Relaxed point defects in GaSbO4 (I41md)

Each is one defect in a periodic cell, named by the atoms that it adds and removes. Nearby atoms may have rearranged, and its site needn't be the most stable one. Unless it was free, the lattice is the bulk crystal's, which may come from another functional.

Ga in place of one Sb atom (Ga17O64Sb15, charge -2), loosely relaxed in r2SCAN+rVV10:
96
Lattice="6.4886 -6.4886 6.0857 6.4886 6.4886 6.0857 -6.4886 -6.4886 6.0857" pbc="T T T"
Ga 0.002 0.002 0.028
O 1.251 0.001 1.526
O 0.001 -2.004 3.044
O 1.292 0.004 4.544
Ga 3.175 0.001 4.512
O -2.008 -3.244 4.567
Sb 0.001 -3.196 4.576
O 2.011 -3.244 4.567
O 4.495 -3.247 4.569
O 4.495 3.25 4.569
Ga 0.001 0.001 5.946
O 0.002 -4.516 6.045
O -3.223 -5.238 6.081
O 3.226 -5.238 6.081
Sb -3.238 -3.245 6.125
Sb 3.242 -3.245 6.124
O 0.002 -1.961 6.086
O 6.49 -1.962 6.09
O 3.264 -1.25 6.098
O 3.266 1.253 6.098
O 6.49 1.966 6.09
Ga 0.002 -3.245 7.549
O -1.255 -6.488 7.605
O 1.258 -6.487 7.605
O 5.241 -6.486 7.611
Ga 6.49 -3.291 7.592
O -1.952 -3.233 7.595
O 1.956 -3.234 7.594
O 4.524 -3.245 7.592
O 1.244 0.002 7.609
Sb 3.238 0.001 7.645
O 5.24 0.001 7.61
O 7.741 0.001 7.61
O 4.524 3.249 7.592
Ga 6.491 3.296 7.593
Sb -3.3 -6.487 7.653
Sb 3.303 -6.487 7.654
O 0.002 -8.49 9.129
O -3.199 -7.781 9.114
O 3.203 -7.781 9.114
O -3.198 -5.193 9.114
O 3.201 -5.193 9.114
O 0.001 -4.484 9.13
O 6.49 -4.481 9.129
Ga -3.244 -3.253 9.083
Ga 3.247 -3.253 9.082
O 0.002 -2.001 9.137
O 6.49 -1.982 9.132
O 3.243 -1.287 9.116
O 3.244 1.29 9.116
O 6.49 1.985 9.132
Sb 0.001 -6.487 9.164
Ga 6.489 -6.486 9.18
Sb 0.002 0.002 9.173
Sb 6.49 0.002 9.17
O -1.293 -6.487 10.636
O 1.295 -6.487 10.636
Ga 3.316 -6.488 10.599
O 5.199 -6.486 10.629
O 1.284 0.002 10.647
Ga 3.243 0.001 10.607
O 5.2 0.002 10.636
O 7.78 0.002 10.637
Ga 9.739 0.001 10.607
Sb 0.002 -9.726 10.698
O 1.998 -9.735 10.654
Sb 6.49 -3.291 10.661
Sb 0.002 -3.247 10.699
O 1.997 -3.239 10.655
O 4.48 -3.242 10.652
O 8.5 -3.243 10.653
Ga 0.001 -6.486 12.12
O 6.491 -1.97 12.131
Ga 6.49 0.001 12.127
O 0.003 -11.012 12.154
O 3.227 -7.738 12.184
O 3.227 -5.236 12.184
O 6.489 -4.525 12.172
Sb 3.25 -3.241 12.211
Sb 9.731 -3.241 12.21
O 0.002 -1.962 12.154
O 3.266 -1.248 12.167
O 9.715 -1.248 12.167
Ga 6.49 -3.241 13.634
O 1.968 -9.733 13.678
Sb 3.254 -6.488 13.731
O 5.248 -6.488 13.695
O 4.536 -3.252 13.681
O 8.444 -3.252 13.68
O 1.968 -3.24 13.678
O 3.248 -7.776 15.202
O 3.248 -5.199 15.202
O 6.49 -4.485 15.223
Ga 3.245 -3.233 15.168
Ga 9.736 -3.233 15.168
O 5.208 -6.487 16.733

Ga in place of one Sb atom (Ga17O64Sb15, charge -1, atomic moments summing to 0.8 μB), loosely relaxed in r2SCAN+rVV10:
96
Lattice="6.4886 -6.4886 6.0857 6.4886 6.4886 6.0857 -6.4886 -6.4886 6.0857" pbc="T T T"
Ga 0.002 0.002 0.015
O 1.253 0.002 1.522
Ga 0.002 0.001 3.049
O 0.002 -1.989 3.059
O 1.288 0.002 4.541
Ga 3.224 0.001 4.516
O -2.005 -3.241 4.568
Sb 0.002 -3.219 4.576
O 2.008 -3.241 4.568
O 4.493 -3.244 4.568
O 4.493 3.247 4.568
Ga 0.002 0.002 5.994
O -3.224 -5.238 6.082
O 3.227 -5.238 6.082
O 0.001 -4.514 6.054
Sb -3.242 -3.248 6.124
Sb 3.245 -3.248 6.125
O 6.49 -1.962 6.089
O 0.002 -1.949 6.07
O 3.25 -1.247 6.091
O 3.252 1.249 6.091
O 6.49 1.966 6.09
Sb -3.295 -6.487 7.649
O -1.256 -6.487 7.607
O 1.26 -6.487 7.606
Sb 3.298 -6.487 7.649
O 5.239 -6.487 7.607
Ga 6.491 -3.292 7.588
O -1.952 -3.233 7.593
Ga 0.001 -3.243 7.555
O 1.955 -3.234 7.593
O 4.525 -3.245 7.595
O 1.245 0.002 7.612
Sb 3.242 0.002 7.648
O 5.24 0.001 7.609
O 7.741 0.002 7.609
O 4.525 3.249 7.595
Ga 6.491 3.296 7.588
O 0.001 -8.489 9.13
O -3.215 -7.777 9.121
O 3.218 -7.778 9.121
O -3.215 -5.197 9.121
O 3.219 -5.196 9.121
O 0.001 -4.486 9.131
O 6.49 -4.496 9.144
Ga -3.243 -3.246 9.083
Ga 3.245 -3.246 9.083
O 0.002 -2.001 9.135
O 6.491 -1.986 9.126
O 3.243 -1.286 9.115
O 3.244 1.289 9.116
O 6.49 1.989 9.126
Sb 0.002 -6.487 9.159
Sb 0.002 0.002 9.18
Sb 6.49 0.002 9.168
O -1.284 -6.487 10.636
O 1.286 -6.487 10.636
Ga 3.267 -6.488 10.601
O 5.204 -6.487 10.627
O 1.287 0.002 10.647
Ga 3.243 0.001 10.606
O 5.202 0.002 10.635
O 7.778 0.002 10.636
Ga 9.738 0.001 10.607
Sb 0.002 -9.726 10.698
O 1.999 -9.733 10.653
Sb 6.49 -3.266 10.662
Sb 0.002 -3.248 10.699
O 1.999 -3.241 10.653
O 4.484 -3.244 10.653
O 8.497 -3.245 10.653
Ga 0.001 -6.487 12.125
O 6.49 -1.971 12.14
Ga 6.49 0.001 12.126
O 0.002 -11.013 12.155
O 3.241 -7.735 12.177
O 3.24 -5.239 12.177
O 6.49 -4.536 12.155
Sb 3.247 -3.237 12.211
Sb 9.734 -3.237 12.211
O 0.002 -1.96 12.155
O 3.265 -1.247 12.168
O 9.715 -1.247 12.168
Ga 6.49 -3.244 13.64
O 1.967 -9.734 13.681
Sb 3.25 -6.487 13.733
O 5.247 -6.487 13.697
O 4.536 -3.253 13.679
O 8.444 -3.253 13.678
O 1.967 -3.239 13.681
O 3.248 -7.775 15.201
O 3.248 -5.199 15.202
O 6.49 -4.485 15.221
Ga 3.246 -3.239 15.169
Ga 9.734 -3.239 15.169
O 5.206 -6.487 16.733

Sb in place of one O atom (Ga16O63Sb17, charge +1), loosely relaxed in r2SCAN+rVV10:
96
Lattice="6.4886 -6.4886 6.0857 6.4886 6.4886 6.0857 -6.4886 -6.4886 6.0857" pbc="T T T"
O 1.334 0.151 1.298
O 3.176 1.272 3.034
O -0.011 -2.029 3.076
Sb 0.061 -0.076 3.311
O -1.993 -3.243 4.542
O 1.969 -3.204 4.543
Ga 3.283 -0.025 4.519
Sb -0.02 -3.254 4.646
O 4.468 -3.246 4.607
O 4.534 3.211 4.585
O 1.395 -0.247 4.819
O -3.159 -5.223 6.049
O 3.18 -5.271 6.069
O 0.045 -4.565 6.082
Sb 3.119 -3.325 6.098
Sb -3.17 -3.246 6.107
O -0.053 -2.012 6.135
O 6.423 -1.899 6.089
O 3.249 1.241 6.074
Sb 3.261 3.257 6.138
O 6.477 4.466 6.101
O 3.509 -1.322 6.248
Ga -0.02 -0.039 6.157
O 5.244 -6.453 7.509
Sb -3.204 -6.483 7.613
O -1.221 -6.49 7.609
O 1.28 -6.537 7.612
Sb 3.298 -6.511 7.644
O 4.45 -3.459 7.568
O -1.945 -3.289 7.624
Ga -0.024 -3.283 7.587
O 1.923 -3.239 7.626
Ga 5.227 -1.815 7.563
O 5.239 0.096 7.593
O 7.749 0.085 7.601
O 4.536 3.184 7.615
Ga 6.491 3.235 7.579
O 1.239 -0.091 7.669
Sb 3.158 0.124 7.656
Sb 6.82 -4.297 7.822
O 6.397 -1.812 9.009
O 3.476 -1.316 8.981
O -0.013 -8.487 9.126
O -3.255 -7.766 9.098
O 3.298 -7.783 9.125
Sb 0.029 -6.497 9.147
O 3.256 -5.244 9.14
O 0.035 -4.517 9.132
Ga 3.127 -3.328 9.15
Ga -3.17 -3.239 9.138
O -0.029 -2.016 9.135
O 9.705 -1.297 9.113
O 6.515 2.032 9.147
Sb 6.579 0.093 9.222
O 3.206 1.299 9.174
O 9.727 1.283 9.151
O -1.256 -6.468 10.625
O 1.326 -6.523 10.611
Ga 3.276 -6.524 10.636
O 1.338 -0.144 10.593
Ga 3.309 -0.035 10.612
Ga 9.746 -0.043 10.614
O 5.24 0.067 10.646
Sb -0.016 -9.688 10.678
O 1.986 -9.67 10.693
Sb 6.48 -3.416 10.702
Sb -0.004 -3.256 10.677
O 4.386 -3.25 10.663
O 1.952 -3.219 10.671
O 8.577 -3.22 10.679
O 7.817 -0.012 10.685
O 5.178 -6.595 10.814
O 0.056 -11.135 11.951
Ga 0.117 -6.382 12.071
O 6.477 -2.032 12.136
Ga 0.004 -0.171 12.077
Ga 6.507 -0.079 12.136
O 3.213 -7.757 12.224
O 3.226 -5.252 12.192
O 0.028 -4.517 12.163
Sb 3.24 -3.251 12.23
O 3.302 -1.252 12.163
O 9.755 -1.261 12.183
O 6.509 -4.61 12.317
O 2.044 -9.781 13.673
O 4.525 -3.257 13.703
Ga 6.489 -3.267 13.658
O 8.463 -3.266 13.701
O 1.955 -3.229 13.695
Sb 3.248 -6.478 13.752
O 5.229 -6.523 13.761
Ga 3.258 -3.243 15.165
Ga 9.713 -3.217 15.179
Sb 6.478 -6.498 15.289
O 6.499 -4.5 15.251
O 5.196 -6.559 16.732

Sb in place of one O atom (Ga16O63Sb17, charge +3), loosely relaxed in r2SCAN+rVV10:
96
Lattice="6.4886 -6.4886 6.0857 6.4886 6.4886 6.0857 -6.4886 -6.4886 6.0857" pbc="T T T"
O 1.272 -0.058 1.495
Sb 0.042 -0.004 3.021
O 3.2 1.322 3.016
O -0.001 -1.996 3.075
O 4.487 -3.254 4.518
O -2.041 -3.246 4.549
Ga 3.357 0.124 4.476
O 4.511 3.257 4.55
Sb -0.082 -3.342 4.565
O 1.277 0.014 4.634
O 1.943 -3.03 4.67
O -0.236 -2.011 6.034
O -3.246 -5.207 6.096
O 3.213 -5.25 6.086
O -0.006 -4.543 6.09
O 6.444 -4.538 6.066
Sb 3.35 -3.325 6.105
O 6.426 -1.958 6.056
Ga 1.378 -1.253 6.095
O 3.263 -1.201 6.084
O 3.271 1.273 6.096
O 6.477 1.98 6.088
O 6.486 4.548 6.086
O 1.908 -2.985 7.435
Ga 6.502 -3.254 7.539
Ga 6.486 3.271 7.549
Sb -3.232 -6.456 7.64
O -1.243 -6.453 7.636
O 1.248 -6.489 7.619
O 5.231 -6.516 7.61
Ga -0.112 -3.306 7.592
O -2.006 -3.232 7.611
O 4.518 -3.233 7.62
O 1.319 -0.047 7.602
O 5.283 0.016 7.616
O 7.718 0.033 7.584
O 4.506 3.265 7.611
Sb 3.246 -6.482 7.652
Sb 3.35 0.123 7.714
O 6.553 -4.54 8.991
O 3.2 -7.76 9.123
O -3.226 -7.742 9.125
O 3.156 -5.152 9.076
O 0.034 -4.458 9.125
Ga 3.192 -3.171 9.074
O 0.03 -1.993 9.123
O 6.5 -1.988 9.098
O 3.26 -1.221 9.114
O 9.678 1.322 9.131
O 6.52 1.993 9.089
O 0.003 -8.413 9.213
Sb 0.022 -6.422 9.168
O 9.64 -1.283 9.16
Sb 0.014 -0.005 9.209
Sb 6.515 -0.009 9.183
O 3.236 1.358 9.167
O 5.134 -6.408 10.519
O 1.982 -9.699 10.649
Ga 3.149 -6.482 10.574
O -1.256 -6.424 10.637
O 4.407 -3.152 10.598
Sb 6.501 -3.203 10.639
Ga 3.256 0.04 10.632
O 5.212 0.049 10.626
Ga 9.734 -0.004 10.613
Sb 0.012 -9.757 10.692
O 1.274 -6.421 10.671
Sb -0.01 -3.22 10.703
O 1.967 -3.243 10.652
O 8.544 -3.219 10.655
O 1.297 0.024 10.654
O 7.776 0.033 10.651
Ga -0.006 -6.475 12.127
Sb 5.872 -5.527 12.142
Ga 6.485 0.018 12.135
Sb 3.22 -9.7 12.205
O 3.237 -7.69 12.168
O 3.537 -5.228 12.188
Sb 3.242 -3.16 12.17
Sb 9.76 -3.2 12.191
O 6.49 -1.891 12.179
O 3.276 -1.199 12.178
O 9.725 -1.223 12.187
O 4.606 -3.272 13.616
O 8.397 -3.291 13.623
O 1.945 -9.676 13.659
O 1.996 -3.242 13.656
Ga 6.519 -2.933 13.74
Sb 3.171 -6.511 13.788
O 5.145 -6.608 13.855
Ga 3.252 -3.213 15.14
Ga 3.211 -9.705 15.172
O 6.503 -4.471 15.17
Ga 9.69 -3.205 15.158
O 5.196 -6.479 16.735
Ga 6.477 -6.49 18.216

Sb in place of one O atom (Ga16O63Sb17, charge +5), loosely relaxed in r2SCAN+rVV10:
96
Lattice="6.4886 -6.4886 6.0857 6.4886 6.4886 6.0857 -6.4886 -6.4886 6.0857" pbc="T T T"
O 1.26 0.009 1.539
O 3.224 1.316 3.027
O -0.016 -1.978 3.081
Sb 0.043 -0.001 3.084
O 4.479 -3.271 4.528
Ga 3.357 0.102 4.477
O -2.041 -3.253 4.566
Sb -0.082 -3.311 4.574
O 1.947 -3.058 4.646
O 1.308 0.019 4.618
O 4.483 3.255 4.557
O 3.2 -5.263 6.079
O -3.25 -5.224 6.096
O 0.021 -4.548 6.065
O 6.459 -4.537 6.07
Sb 3.321 -3.328 6.106
O -0.222 -2.009 6.054
O 6.419 -1.949 6.061
Ga 1.339 -1.164 6.091
O 3.231 -1.207 6.097
O 3.271 1.27 6.097
Sb 3.279 3.27 6.131
Ga 6.491 -3.26 7.512
O 1.91 -3.01 7.458
Ga 6.476 3.295 7.541
Sb -3.231 -6.451 7.649
O -1.231 -6.471 7.608
O 1.244 -6.535 7.602
Sb 3.254 -6.486 7.648
O 5.251 -6.454 7.649
O -1.996 -3.251 7.596
Ga -0.094 -3.323 7.572
O 4.521 -3.271 7.613
O 1.289 0.027 7.576
O 5.279 0.067 7.6
O 7.706 0.057 7.572
O 4.522 3.253 7.62
Sb 3.348 0.116 7.713
Ga 3.199 -3.203 9.046
O 6.473 -1.918 8.997
O -3.198 -7.76 9.105
O 3.224 -7.777 9.106
O 3.16 -5.171 9.093
O 0.049 -4.447 9.125
Ga -3.244 -3.251 9.08
O 0 -1.971 9.098
O 3.283 -1.247 9.114
O 9.681 1.288 9.116
O 6.531 2.03 9.094
O -0.025 -8.417 9.208
Sb 0.013 -6.423 9.158
O 6.512 -4.471 9.183
O 9.715 -1.314 9.157
Sb 0.048 0.014 9.2
Sb 6.501 0.069 9.161
O 3.246 1.342 9.173
Sb 6.538 -3.019 10.538
Ga 3.117 -6.542 10.553
O -1.26 -6.415 10.629
O 5.127 -6.45 10.607
O 2.026 -3.212 10.637
O 7.771 -0.067 10.629
Ga 3.257 0.042 10.628
O 5.224 -0.005 10.629
Ga 9.751 -0.01 10.616
Sb 0.001 -9.74 10.702
O 1.976 -9.695 10.654
O 1.263 -6.44 10.66
O 4.559 -3.315 10.684
O 8.461 -3.284 10.687
Sb -0.007 -3.198 10.686
O 1.31 0.014 10.656
Ga -0.02 -6.463 12.11
O 0.025 -4.481 12.149
Ga 6.496 0.03 12.127
Sb 3.207 -9.725 12.213
O 3.221 -7.704 12.181
Sb 5.585 -5.33 12.156
O 3.487 -5.232 12.181
Sb 3.215 -3.127 12.195
O 6.486 -1.995 12.162
O 0.013 -1.923 12.16
O 3.302 -1.199 12.177
O 9.747 -1.24 12.181
O 4.63 -3.376 13.578
O 8.415 -3.291 13.642
O 1.935 -9.704 13.688
O 5.19 -6.479 13.716
O 1.991 -3.232 13.678
Sb 3.134 -6.556 13.795
Ga 6.558 -2.977 13.783
O 6.508 -4.464 15.178
Ga 3.227 -3.231 15.174
Ga 9.709 -3.219 15.178
O 5.212 -6.465 16.706
Ga 6.485 -6.477 18.223

Sb in place of one O atom (Ga16O63Sb17, charge +2, atomic moments summing to 0.8 μB), loosely relaxed in r2SCAN+rVV10:
96
Lattice="6.4886 -6.4886 6.0857 6.4886 6.4886 6.0857 -6.4886 -6.4886 6.0857" pbc="T T T"
O 1.298 0.028 1.448
O 3.2 1.278 3.03
O -0.029 -2.054 3.056
Sb 0.036 -0.125 3.168
O -1.99 -3.278 4.545
O 1.971 -3.198 4.537
Ga 3.296 -0.017 4.514
Sb -0.018 -3.277 4.637
O 4.473 -3.279 4.62
O 4.541 3.197 4.594
O 1.349 -0.14 4.667
O 3.193 -5.283 6.085
O -3.241 -5.235 6.082
O 0.063 -4.566 6.086
Sb 3.116 -3.336 6.092
Sb -3.172 -3.248 6.108
O -0.039 -1.991 6.092
O 6.398 -1.937 6.127
Ga -0.02 -0.028 6.098
O 3.206 1.243 6.058
Sb 3.263 3.262 6.141
O 6.459 4.472 6.108
O 3.469 -1.312 6.233
O 1.272 -6.561 7.615
Sb -3.193 -6.501 7.639
O -1.217 -6.485 7.609
O 5.262 -6.461 7.578
O 4.471 -3.463 7.569
O -1.939 -3.297 7.612
Ga -0.017 -3.27 7.578
O 1.932 -3.229 7.623
Ga 5.122 -1.757 7.555
O 1.227 -0.107 7.644
O 7.755 0.049 7.6
O 5.228 0.133 7.589
O 4.537 3.145 7.615
Ga 6.495 3.202 7.567
Sb 3.27 -6.52 7.658
Sb 3.132 0.16 7.657
Sb 6.783 -4.116 7.838
O 6.357 -1.846 8.963
O 3.485 -1.308 8.953
O -0.03 -8.49 9.142
O -3.216 -7.778 9.123
O 3.329 -7.787 9.134
O 3.226 -5.241 9.134
O 0.048 -4.516 9.132
Ga -3.146 -3.238 9.148
O -0.043 -2.015 9.127
O 6.536 2.01 9.146
Sb 0.025 -6.495 9.155
Ga 3.125 -3.329 9.156
Sb 6.585 0.066 9.218
O 3.176 1.302 9.192
O 9.722 1.275 9.151
O 1.326 -6.556 10.616
O -1.246 -6.468 10.645
Ga 3.27 -6.516 10.633
O 1.337 -0.157 10.597
Ga 3.305 -0.036 10.623
Ga 9.758 -0.047 10.614
O 5.239 0.061 10.643
Sb -0.016 -9.699 10.69
O 1.985 -9.654 10.703
O 5.207 -6.491 10.708
Sb 6.484 -3.432 10.744
O 4.388 -3.25 10.665
Sb 0.002 -3.25 10.676
O 1.955 -3.192 10.669
O 8.581 -3.195 10.682
O 7.819 -0.046 10.684
O 0.107 -11.136 12.006
Ga 0.127 -6.39 12.078
Ga 0.03 -0.159 12.086
Ga 6.507 -0.088 12.138
O 3.268 -7.754 12.206
O 3.223 -5.256 12.186
O 0.061 -4.522 12.152
Sb 3.239 -3.252 12.232
O 6.468 -2.036 12.153
O 9.797 -1.255 12.196
O 3.294 -1.248 12.175
O 6.528 -4.612 12.342
O 2.047 -9.731 13.694
Sb 3.26 -6.482 13.748
O 5.238 -6.514 13.736
O 4.526 -3.27 13.703
Ga 6.49 -3.261 13.682
O 1.958 -3.224 13.698
O 8.467 -3.246 13.707
O 3.253 -7.786 15.2
Ga 3.266 -3.256 15.165
Ga 9.715 -3.219 15.182
Sb 6.473 -6.502 15.278
O 6.515 -4.505 15.264
O 5.211 -6.527 16.748

Sb in place of one O atom (Ga16O63Sb17, charge +4, atomic moments summing to 0.8 μB), loosely relaxed in r2SCAN+rVV10:
96
Lattice="6.4886 -6.4886 6.0857 6.4886 6.4886 6.0857 -6.4886 -6.4886 6.0857" pbc="T T T"
O 1.264 -0.026 1.513
Sb 0.043 -0.012 3.046
O 3.197 1.32 3.023
O -0.002 -1.993 3.077
O 4.486 -3.259 4.517
Ga 3.359 0.122 4.479
O -2.046 -3.251 4.554
Sb -0.09 -3.333 4.57
O 4.5 3.259 4.55
O 1.942 -3.029 4.675
O 1.254 0.018 4.664
O -0.24 -2.006 6.042
O 3.213 -5.257 6.084
O -3.247 -5.213 6.098
O 0 -4.545 6.082
O 6.442 -4.536 6.071
Sb 3.356 -3.333 6.106
O 6.422 -1.955 6.059
Ga 1.389 -1.278 6.096
O 3.269 -1.201 6.089
O 3.27 1.276 6.093
O 1.911 -2.986 7.431
Ga 6.502 -3.255 7.532
Ga 6.484 3.279 7.543
Sb -3.233 -6.456 7.644
O -1.24 -6.465 7.627
O 1.245 -6.508 7.609
O 5.238 -6.493 7.628
Ga -0.112 -3.315 7.586
O -2.005 -3.241 7.606
O 4.524 -3.246 7.624
O 1.287 -0.014 7.563
O 5.278 0.035 7.613
O 7.713 0.042 7.579
O 4.51 3.261 7.616
Sb 3.246 -6.486 7.652
Sb 3.344 0.125 7.708
O 3.204 -7.765 9.12
O -3.238 -7.741 9.128
O 3.157 -5.158 9.081
O 0.042 -4.453 9.124
O 6.532 -4.517 9.076
Ga 3.199 -3.181 9.068
O 0.02 -1.983 9.11
O 6.496 -1.962 9.065
O 9.686 -1.288 9.147
O 3.249 -1.227 9.108
O 9.685 1.312 9.123
O 6.525 2.008 9.091
O 0 -8.416 9.212
Sb 0.021 -6.423 9.165
Sb 0.035 0.001 9.208
Sb 6.511 0.024 9.173
O 3.227 1.352 9.166
Ga 3.134 -6.497 10.57
O -1.257 -6.42 10.631
O 5.128 -6.441 10.556
O 1.994 -3.231 10.649
O 4.465 -3.206 10.62
Sb 6.514 -3.134 10.6
Ga 3.257 0.041 10.631
O 5.215 0.029 10.625
O 7.776 -0.002 10.643
Ga 9.741 -0.006 10.61
Sb 0.009 -9.75 10.696
O 1.979 -9.7 10.653
O 1.269 -6.424 10.669
Sb -0.005 -3.211 10.697
O 8.511 -3.239 10.664
O 1.303 0.023 10.659
Ga -0.015 -6.471 12.122
Sb 5.813 -5.501 12.144
Ga 6.487 0.02 12.131
Sb 3.213 -9.709 12.209
O 3.231 -7.694 12.174
O 3.541 -5.23 12.186
O -0.003 -4.499 12.163
Sb 3.244 -3.155 12.183
Sb 9.764 -3.204 12.201
O -0.001 -1.933 12.166
O 6.484 -1.934 12.169
O 3.283 -1.202 12.177
O 9.735 -1.227 12.182
O 4.609 -3.282 13.62
O 8.4 -3.289 13.625
O 1.94 -9.688 13.672
O 1.994 -3.242 13.66
Sb 3.157 -6.516 13.781
O 5.179 -6.549 13.78
Ga 6.526 -2.954 13.757
Ga 3.243 -3.213 15.149
Ga 3.223 -9.716 15.17
O 6.508 -4.47 15.172
Ga 9.69 -3.208 15.164
O 5.203 -6.473 16.717
Ga 6.477 -6.485 18.218

Sb in place of one Ga atom (Ga15O64Sb17, charge +2), loosely relaxed in r2SCAN+rVV10:
96
Lattice="6.4886 -6.4886 6.0857 6.4886 6.4886 6.0857 -6.4886 -6.4886 6.0857" pbc="T T T"
O 1.239 0 1.529
O 0 -1.989 3.043
Sb 0 0 3.152
Ga 3.254 -0.001 4.519
O 4.503 -3.258 4.568
O -2.004 -3.246 4.565
Sb 0 -3.242 4.612
O 2.004 -3.246 4.565
O 1.299 -0.001 4.572
O 4.503 3.257 4.568
Ga 0 -0.001 6.041
O -3.279 -5.251 6.086
O 3.279 -5.251 6.086
O 0 -4.532 6.07
Sb 3.244 -3.238 6.125
O 0 -1.953 6.075
O 3.256 -1.245 6.087
O 3.256 1.243 6.087
Sb 3.244 3.237 6.126
Ga 0 -3.246 7.547
Sb -3.19 -6.489 7.648
O -1.229 -6.489 7.601
O 1.228 -6.489 7.602
Sb 3.19 -6.489 7.648
O 5.249 -6.489 7.614
O -1.961 -3.25 7.594
O 1.961 -3.25 7.595
O 4.541 -3.251 7.59
Ga 6.488 -3.192 7.594
O 1.256 0 7.594
Sb 3.26 -0.001 7.643
O 5.252 -0.001 7.608
O 7.726 -0.001 7.608
O 4.541 3.249 7.59
Ga 6.489 3.192 7.594
O 0 -8.482 9.106
O -3.258 -7.772 9.108
O 3.257 -7.772 9.108
O -3.258 -5.207 9.109
O 3.258 -5.207 9.108
O -0.001 -4.497 9.106
O 6.489 -4.501 9.13
Ga 3.248 -3.243 9.08
O 0 -1.987 9.141
O 6.489 -1.996 9.146
O 3.228 -1.281 9.12
Sb 0 -0.001 9.093
O 3.23 1.28 9.12
O 6.489 1.995 9.146
Ga 3.248 3.241 9.08
Sb 0 -6.49 9.166
Sb 6.489 0 9.165
O -1.282 -6.489 10.633
O 1.281 -6.489 10.633
Ga 3.234 -6.489 10.605
O 1.28 0 10.632
Ga 3.31 -0.001 10.599
O 5.217 -0.001 10.639
O 7.762 -0.001 10.639
Ga 9.67 0 10.599
Sb 0 -9.689 10.658
O 1.986 -9.746 10.653
O 5.189 -6.489 10.657
Sb 0 -3.29 10.658
O 1.986 -3.233 10.653
O 4.485 -3.242 10.651
Sb 6.489 -3.247 10.698
O 8.493 -3.243 10.651
Ga 0 -6.489 12.123
Sb 0 -0.001 12.134
Ga 6.489 0 12.12
O 0 -11.022 12.16
Sb 3.245 -9.727 12.211
O 0 -8.46 12.158
O 3.232 -7.733 12.172
O 3.233 -5.246 12.173
O -0.001 -4.518 12.158
O 6.488 -4.537 12.161
Sb 3.244 -3.252 12.211
O 0.001 -1.956 12.16
O 6.49 -1.957 12.157
O 3.208 -1.239 12.171
O 9.768 -1.239 12.172
Ga 6.489 -3.245 13.633
O 1.947 -9.739 13.676
Sb 3.229 -6.49 13.728
O 5.233 -6.49 13.679
O 1.947 -3.239 13.676
O 4.528 -3.239 13.68
O 8.449 -3.241 13.68
Ga 3.241 -9.731 15.165
O 3.26 -7.769 15.205
O 3.26 -5.209 15.205
O 6.487 -4.503 15.226
Ga 3.241 -3.247 15.165
O 5.208 -6.49 16.718
